Relaxed surfaces of Mg2CuIn8 (P4/mmm)

Miller indices refer to the conventional cell with roughly a = 4.7 Å, c = 12.2 Å. A slab's termination, or an adsorbate's site, needn't be the most stable one. Unless it was free, the lattice is the bulk crystal's, which may come from another functional.

A (001) slab (1 Cu, 8 In and 2 Mg atoms), relaxed in r2SCAN with the first 3 atoms held:
11
Lattice="4.5181 0 0 0 4.5181 0 0 0 24.6212" pbc="T T F"
Cu 0 0 11.148
In 2.259 0 12.736
In 0 2.259 12.736
In 2.259 2.259 7.176
Mg 0 0 7.312
In 2.259 0 9.555
In 0 2.259 9.555
Mg 0 0 15.134
In 2.259 2.259 15.08
In 2.259 0 17.506
In 0 2.259 17.506

A (001) slab (1 Cu, 8 In and 2 Mg atoms), relaxed in r2SCAN with the first 4 atoms held:
11
Lattice="4.5181 0 0 0 4.5181 0 0 0 24.6669" pbc="T T F"
In 2.259 0 10.346
In 0 2.259 10.346
In 2.259 2.259 12.624
Mg 0 0 12.736
In 2.259 0 7.22
In 0 2.259 7.22
Cu 0 0 8.807
In 2.259 0 15.057
In 0 2.259 15.057
Mg 0 0 17.297
In 2.259 2.259 17.51
